Relaxed structures from a DFT study of these cases:
- dissolved Al in Nb (Im-3m)
- Al on Nb's site in Nb (Im-3m)
- Al migration by the vacancy mechanism in Nb (Im-3m)

They can include metastable forms and reference structures, such as a clean host or a free molecule. Learned potentials proposed many of the starting structures, and made any amorphous part.

The perfect supercell (Nb108), relaxed in r2SCAN:
108
Lattice="9.9118 -9.9118 0 0 9.9118 -9.9118 9.9118 0 9.9118" pbc="T T T"
Nb 8.253 1.651 -8.259
Nb 4.949 4.955 -8.258
Nb 1.646 8.259 -8.259
Nb 9.905 -0.002 -6.607
Nb 13.21 -0.001 -6.607
Nb 6.601 3.303 -6.607
Nb 9.905 3.303 -6.607
Nb 3.297 6.607 -6.607
Nb 6.601 6.607 -6.607
Nb 8.253 -1.653 -4.955
Nb 11.557 -1.653 -4.955
Nb 4.95 1.651 -4.955
Nb 8.254 1.651 -4.955
Nb 11.558 1.651 -4.956
Nb 1.646 4.954 -4.955
Nb 4.949 4.955 -4.955
Nb 8.254 4.955 -4.955
Nb 4.95 8.259 -4.955
Nb 9.905 -3.305 -3.303
Nb 13.209 -3.305 -3.303
Nb 6.601 -0.001 -3.303
Nb 9.905 -0.001 -3.303
Nb 13.21 -0.001 -3.304
Nb 16.514 0 -3.304
Nb 3.298 3.303 -3.304
Nb 6.602 3.303 -3.303
Nb 9.906 3.303 -3.304
Nb 13.211 3.303 -3.305
Nb 6.602 6.607 -3.303
Nb 9.907 6.607 -3.304
Nb 8.253 -4.957 -1.651
Nb 11.557 -4.957 -1.651
Nb 4.95 -1.652 -1.651
Nb 8.253 -1.653 -1.651
Nb 11.557 -1.654 -1.651
Nb 14.862 -1.652 -1.652
Nb 1.647 1.651 -1.652
Nb 4.95 1.652 -1.651
Nb 8.254 1.651 -1.652
Nb 11.559 1.651 -1.653
Nb 14.863 1.651 -1.652
Nb 4.95 4.955 -1.652
Nb 8.255 4.956 -1.652
Nb 11.559 4.955 -1.652
Nb 8.255 8.259 -1.652
Nb 9.905 -6.609 0
Nb 13.21 -6.609 0.001
Nb 6.601 -3.305 0.001
Nb 9.905 -3.305 0.001
Nb 13.21 -3.305 0
Nb 16.514 -3.305 0
Nb 3.298 -0.001 0.001
Nb 6.602 0 0.001
Nb 9.906 -0.001 0
Nb 13.21 -0.002 -0.001
Nb 16.514 -0.001 0
Nb 19.818 0 0
Nb 6.603 3.304 0
Nb 9.907 3.303 -0.001
Nb 13.21 3.303 0
Nb 16.514 3.303 0.001
Nb 9.906 6.607 0
Nb 13.21 6.607 0.001
Nb 11.557 -8.261 1.653
Nb 8.253 -4.957 1.653
Nb 11.557 -4.957 1.653
Nb 14.862 -4.957 1.652
Nb 4.949 -1.652 1.654
Nb 8.253 -1.653 1.653
Nb 11.558 -1.654 1.652
Nb 14.862 -1.653 1.652
Nb 18.166 -1.653 1.652
Nb 4.95 1.651 1.652
Nb 8.255 1.651 1.652
Nb 11.559 1.651 1.651
Nb 14.862 1.651 1.651
Nb 8.255 4.955 1.652
Nb 11.558 4.955 1.652
Nb 13.21 -6.609 3.304
Nb 16.514 -6.609 3.304
Nb 9.905 -3.305 3.305
Nb 13.209 -3.306 3.304
Nb 16.514 -3.305 3.304
Nb 19.817 -3.305 3.304
Nb 6.602 0 3.304
Nb 9.906 -0.002 3.303
Nb 13.21 -0.001 3.304
Nb 16.513 -0.001 3.304
Nb 9.907 3.303 3.303
Nb 13.21 3.303 3.304
Nb 14.862 -8.26 4.956
Nb 11.558 -4.957 4.956
Nb 14.862 -4.957 4.956
Nb 18.166 -4.957 4.956
Nb 8.254 -1.652 4.957
Nb 11.559 -1.653 4.956
Nb 14.862 -1.653 4.956
Nb 8.255 1.651 4.955
Nb 11.558 1.651 4.955
Nb 16.515 -6.608 6.608
Nb 19.818 -6.609 6.608
Nb 13.21 -3.304 6.608
Nb 16.513 -3.305 6.609
Nb 9.907 0 6.608
Nb 13.211 -0.001 6.608
Nb 18.166 -8.261 8.26
Nb 14.862 -4.957 8.26
Nb 11.558 -1.653 8.26
